Relaxed structures: R-3m Ge4As2Te7(0001) on Pnnm FeSe2(010)

8 cells of Ge4As2Te7(0001) on 7 of FeSe2(010), with [1-210] along [10-2]; the film is strained by +4.5% and −4.0% in the plane and +0.6% along its normal. The learned potential PET-MAD placed the film on the substrate, for up to three pairs of terminations. DFT then relaxed up to 6 Å on each side of the interface, with the rest of the substrate held and the rest of the film rigid, and the same atoms of each slab alone.

The interface (16 As, 56 Fe, 32 Ge, 112 Se and 56 Te atoms), relaxed in r2SCAN+rVV10:
272
Lattice="-7.1433 4.7704 0 -10.7149 -9.5407 0 0 0 60.48" pbc="T T F"
Se -14.288 -5.796 7.792
Se -10.716 -5.796 7.792
Se -7.144 -5.796 7.792
Se -10.716 -1.026 7.792
Se -7.144 -1.026 7.792
Se -3.573 -1.026 7.792
Se -7.144 3.744 7.792
Fe -12.503 -7.063 8.692
Fe -8.931 -7.063 8.692
Fe -12.503 -2.293 8.692
Fe -8.931 -2.293 8.692
Fe -5.359 -2.292 8.692
Fe -8.931 2.478 8.692
Fe -5.36 2.478 8.692
Se -10.716 -8.521 9.268
Se -14.288 -3.75 9.268
Se -10.716 -3.75 9.268
Se -7.145 -3.75 9.268
Se -10.716 1.02 9.268
Se -7.145 1.02 9.268
Se -3.573 1.02 9.268
Se -12.503 -6.125 10.701
Se -8.931 -6.125 10.701
Se -12.503 -1.355 10.701
Se -8.931 -1.355 10.701
Se -5.359 -1.355 10.701
Se -1.788 -1.355 10.701
Se -5.359 3.416 10.701
Fe -14.288 -4.777 11.454
Fe -10.716 -4.777 11.454
Fe -7.145 -4.777 11.454
Fe -10.716 -0.006 11.454
Fe -7.145 -0.006 11.454
Fe -3.573 -0.006 11.454
Fe -7.145 4.764 11.454
Se -12.503 -8.174 12.202
Se -16.074 -3.403 12.202
Se -12.503 -3.403 12.202
Se -8.931 -3.403 12.202
Se -5.36 -3.403 12.202
Se -8.931 1.367 12.202
Se -5.359 1.367 12.202
Se -14.287 -5.788 13.57
Se -10.715 -5.788 13.57
Se -7.143 -5.788 13.57
Se -10.715 -1.018 13.57
Se -7.143 -1.018 13.57
Se -3.572 -1.018 13.57
Se -7.143 3.752 13.57
Fe -12.501 -7.156 14.321
Fe -8.929 -7.156 14.321
Fe -12.501 -2.385 14.321
Fe -8.929 -2.385 14.321
Fe -5.357 -2.385 14.321
Fe -8.929 2.385 14.321
Fe -5.357 2.385 14.321
Se -10.715 -8.523 15.071
Se -14.287 -3.752 15.071
Se -10.715 -3.752 15.071
Se -7.143 -3.752 15.071
Se -10.715 1.018 15.071
Se -7.143 1.018 15.071
Se -3.572 1.018 15.071
Se -12.501 -6.137 16.443
Se -8.929 -6.137 16.443
Se -12.501 -1.367 16.443
Se -8.929 -1.367 16.443
Se -5.357 -1.367 16.443
Se -1.786 -1.367 16.443
Se -5.357 3.403 16.443
Fe -14.287 -4.77 17.193
Fe -10.715 -4.77 17.193
Fe -7.143 -4.77 17.193
Fe -10.715 0 17.193
Fe -7.143 0 17.193
Fe -3.572 0 17.193
Fe 0 0 17.193
Se -12.501 -8.174 17.943
Se -16.072 -3.403 17.943
Se -12.501 -3.403 17.943
Se -8.929 -3.403 17.943
Se -5.357 -3.403 17.943
Se -8.929 1.367 17.943
Se -5.357 1.367 17.943
Se -14.287 -5.788 19.315
Se -10.715 -5.788 19.315
Se -7.143 -5.788 19.315
Se -10.715 -1.018 19.315
Se -7.143 -1.018 19.315
Se -3.572 -1.018 19.315
Se -7.143 3.752 19.315
Fe -12.501 -7.156 20.066
Fe -8.929 -7.156 20.066
Fe -12.501 -2.385 20.066
Fe -8.929 -2.385 20.066
Fe -5.357 -2.385 20.066
Fe -8.929 2.385 20.066
Fe -5.357 2.385 20.066
Se -10.715 -8.523 20.816
Se -14.287 -3.752 20.816
Se -10.715 -3.752 20.816
Se -7.143 -3.752 20.816
Se -10.715 1.018 20.816
Se -7.143 1.018 20.816
Se -3.572 1.018 20.816
Se -12.501 -6.137 22.188
Se -8.929 -6.137 22.188
Se -12.501 -1.367 22.188
Se -8.929 -1.367 22.188
Se -5.357 -1.367 22.188
Se -1.786 -1.367 22.188
Se -5.357 3.403 22.188
Fe -14.287 -4.77 22.938
Fe -10.715 -4.77 22.938
Fe -7.143 -4.77 22.938
Fe -10.715 0 22.938
Fe -7.143 0 22.938
Fe -3.572 0 22.938
Fe 0 0 22.938
Se -12.501 -8.174 23.688
Se -16.072 -3.403 23.688
Se -12.501 -3.403 23.688
Se -8.929 -3.403 23.688
Se -5.357 -3.403 23.688
Se -8.929 1.367 23.688
Se -5.357 1.367 23.688
Se -14.293 -5.786 25.052
Se -10.716 -5.785 25.065
Se -7.149 -5.786 25.062
Se -10.716 -1.025 25.055
Se -7.151 -1.021 25.065
Se -3.578 -1.022 25.05
Se -7.149 3.754 25.062
Fe -12.502 -7.15 25.802
Fe -8.937 -7.155 25.815
Fe -12.506 -2.385 25.804
Fe -8.934 -2.392 25.82
Fe -5.37 -2.387 25.811
Fe -8.93 2.383 25.809
Fe -5.37 2.388 25.809
Se -14.296 -3.733 26.539
Se -10.723 1.029 26.54
Se -3.58 1.04 26.525
Se -10.719 -8.517 26.566
Se -10.721 -3.753 26.574
Se -7.151 -3.748 26.575
Se -7.148 1.02 26.572
Se -12.525 -6.108 27.943
Se -1.804 -1.351 27.949
Se -12.512 -1.341 27.942
Se -8.928 -6.129 27.984
Se -8.934 -1.368 27.973
Se -5.371 -1.337 27.954
Se -5.37 3.433 27.961
Fe -3.586 0.062 28.543
Fe -14.298 -4.691 28.582
Fe -10.724 0.042 28.576
Fe -10.74 -9.495 28.676
Fe -10.739 -4.749 28.687
Fe -7.139 -4.696 28.677
Fe -7.157 0.06 28.694
Se -12.536 -8.183 29.34
Se -16.091 -3.357 29.434
Se -12.509 -3.357 29.391
Se -8.959 -3.406 29.432
Se -5.336 -3.356 29.416
Se -8.968 1.339 29.369
Se -5.348 1.418 29.418
Te -10.551 -5.874 31.251
Te -7.014 4.027 31.3
Te -6.952 -0.442 31.443
Te -6.879 -4.84 31.643
Te -10.503 -1.854 31.669
Te -3.301 -2.498 31.875
Te -14.059 -4.174 31.982
Te -3.318 1.516 32.036
As -11.541 -8.387 32.939
As -11.562 -4.175 33.026
As -8.01 1.633 32.965
As -8.16 -2.366 33.146
As -11.65 0.009 33.238
As -7.806 -6.791 33.381
As -4.285 -0.741 33.667
As -14.957 -6.19 33.758
Te -9.222 -0.158 34.966
Te -12.844 -1.952 35.109
Te -2.021 -0.725 35.119
Te -12.739 -6.13 35.234
Te -9.265 -4.322 35.177
Te -5.741 -2.594 35.216
Te -16.403 -3.826 35.326
Te -5.713 1.526 35.336
Ge -10.272 -6.62 36.91
Ge -6.701 -4.831 36.91
Ge -13.844 -4.235 36.91
Ge -10.272 -2.446 36.91
Ge -6.701 -0.657 36.91
Ge -3.129 1.132 36.91
Ge -10.272 1.728 36.91
Ge -6.701 3.517 36.91
Te -11.627 -8.395 38.703
Te -8.056 -6.606 38.703
Te -15.199 -6.009 38.703
Te -11.627 -4.22 38.703
Te -8.056 -2.432 38.703
Te -4.484 -0.643 38.703
Te -11.627 -0.046 38.703
Te -8.056 1.742 38.703
Ge -12.654 -6.419 40.444
Ge -9.083 -4.63 40.444
Ge -16.226 -4.034 40.444
Ge -5.511 -2.841 40.444
Ge -12.654 -2.245 40.444
Ge -1.939 -1.052 40.444
Ge -9.083 -0.456 40.444
Ge -5.511 1.333 40.444
Te -10.44 -6.419 42.189
Te -6.868 -4.631 42.189
Te -14.011 -4.034 42.189
Te -3.296 -2.842 42.189
Te -10.44 -2.245 42.189
Te -6.868 -0.457 42.189
Te -3.296 1.332 42.189
Te -6.868 3.718 42.189
Ge -11.468 -8.608 43.99
Ge -7.897 -6.819 43.99
Ge -15.04 -6.222 43.99
Ge -11.468 -4.434 43.99
Ge -7.897 -2.645 43.99
Ge -4.325 -0.856 43.99
Ge -11.468 -0.259 43.99
Ge -7.897 1.529 43.99
Te -12.814 -6.239 45.684
Te -9.242 -4.45 45.684
Te -16.386 -3.854 45.684
Te -5.671 -2.662 45.684
Te -12.814 -2.065 45.684
Te -2.099 -0.873 45.684
Te -9.242 -0.276 45.684
Te -5.671 1.512 45.684
Ge -10.279 -6.631 47.515
Ge -6.708 -4.842 47.515
Ge -13.851 -4.246 47.515
Ge -10.279 -2.457 47.515
Ge -6.708 -0.668 47.515
Ge -3.136 1.121 47.515
Ge -10.279 1.717 47.515
Ge -6.708 3.506 47.515
Te -11.587 -8.562 49.159
Te -8.016 -6.773 49.159
Te -15.159 -6.177 49.159
Te -11.587 -4.388 49.159
Te -8.016 -2.599 49.159
Te -4.444 -0.81 49.159
Te -11.587 -0.214 49.159
Te -8.016 1.575 49.159
As -12.598 -6.722 51.084
As -9.026 -4.933 51.084
As -16.169 -4.337 51.084
As -5.454 -3.144 51.084
As -12.598 -2.548 51.084
As -1.883 -1.355 51.084
As -9.026 -0.759 51.084
As -5.454 1.03 51.084
Te -10.377 -6.716 52.633
Te -6.806 -4.927 52.633
Te -13.949 -4.33 52.633
Te -10.377 -2.542 52.633
Te -6.806 -0.753 52.633
Te -3.234 1.036 52.633
Te -10.377 1.633 52.633
Te -6.806 3.421 52.633

The strained slab of R-3m Ge4As2Te7(0001) alone (16 As, 32 Ge and 56 Te atoms), relaxed in r2SCAN+rVV10:
104
Lattice="-7.1433 4.7704 0 -10.7149 -9.5407 0 0 0 34.56" pbc="T T F"
Te -10.556 -6.204 6.858
Te -6.984 -4.413 6.861
Te -14.127 -3.818 6.858
Te -3.414 -2.624 6.859
Te -10.556 -2.03 6.86
Te -6.986 -0.24 6.86
Te -3.413 1.55 6.859
Te -6.986 3.933 6.859
As -11.542 -8.406 8.381
As -7.97 -6.617 8.379
As -15.115 -6.019 8.38
As -11.542 -4.234 8.38
As -7.971 -2.442 8.381
As -4.4 -0.654 8.38
As -11.541 -0.058 8.381
As -7.973 1.731 8.38
Te -12.951 -6.119 10.248
Te -9.378 -4.33 10.249
Te -16.522 -3.733 10.249
Te -5.807 -2.541 10.248
Te -12.95 -1.945 10.248
Te -2.236 -0.752 10.249
Te -9.379 -0.156 10.249
Te -5.808 1.633 10.248
Ge -10.4 -6.575 11.949
Ge -6.829 -4.787 11.949
Ge -13.972 -4.19 11.949
Ge -10.4 -2.401 11.949
Ge -6.829 -0.612 11.949
Ge -3.257 1.176 11.949
Ge -10.4 1.773 11.949
Ge -6.829 3.562 11.949
Te -11.756 -8.35 13.742
Te -8.184 -6.561 13.742
Te -15.327 -5.965 13.742
Te -11.756 -4.176 13.742
Te -8.184 -2.387 13.742
Te -4.612 -0.598 13.742
Te -11.756 -0.002 13.742
Te -8.184 1.787 13.742
Ge -12.783 -6.375 15.483
Ge -9.211 -4.586 15.483
Ge -16.354 -3.99 15.483
Ge -5.639 -2.797 15.483
Ge -12.783 -2.201 15.483
Ge -2.068 -1.008 15.483
Ge -9.211 -0.412 15.483
Ge -5.639 1.377 15.483
Te -10.568 -6.375 17.228
Te -6.996 -4.586 17.228
Te -14.139 -3.99 17.228
Te -3.424 -2.797 17.228
Te -10.568 -2.201 17.228
Te -6.996 -0.412 17.228
Te -3.425 1.377 17.228
Te -6.996 3.762 17.228
Ge -11.597 -8.563 19.029
Ge -8.025 -6.774 19.029
Ge -15.168 -6.178 19.029
Ge -11.597 -4.389 19.029
Ge -8.025 -2.6 19.029
Ge -4.453 -0.811 19.029
Ge -11.597 -0.215 19.029
Ge -8.025 1.574 19.029
Te -12.942 -6.195 20.723
Te -9.37 -4.406 20.723
Te -16.514 -3.81 20.723
Te -5.799 -2.617 20.723
Te -12.942 -2.021 20.723
Te -2.227 -0.828 20.723
Te -9.37 -0.232 20.723
Te -5.799 1.557 20.723
Ge -10.408 -6.587 22.553
Ge -6.836 -4.798 22.553
Ge -13.979 -4.201 22.553
Ge -10.408 -2.413 22.553
Ge -6.836 -0.624 22.553
Ge -3.264 1.165 22.553
Ge -10.407 1.762 22.553
Ge -6.836 3.55 22.553
Te -11.716 -8.518 24.198
Te -8.144 -6.729 24.198
Te -15.287 -6.133 24.198
Te -11.716 -4.344 24.198
Te -8.144 -2.555 24.198
Te -4.572 -0.766 24.198
Te -11.716 -0.17 24.198
Te -8.144 1.619 24.198
As -12.726 -6.677 26.123
As -9.154 -4.888 26.123
As -16.298 -4.292 26.123
As -5.583 -3.1 26.123
As -12.726 -2.503 26.123
As -2.011 -1.311 26.123
As -9.154 -0.714 26.123
As -5.583 1.075 26.123
Te -10.506 -6.671 27.672
Te -6.934 -4.882 27.672
Te -14.077 -4.286 27.672
Te -10.506 -2.497 27.672
Te -6.934 -0.708 27.672
Te -3.362 1.081 27.672
Te -10.506 1.677 27.672
Te -6.934 3.466 27.672
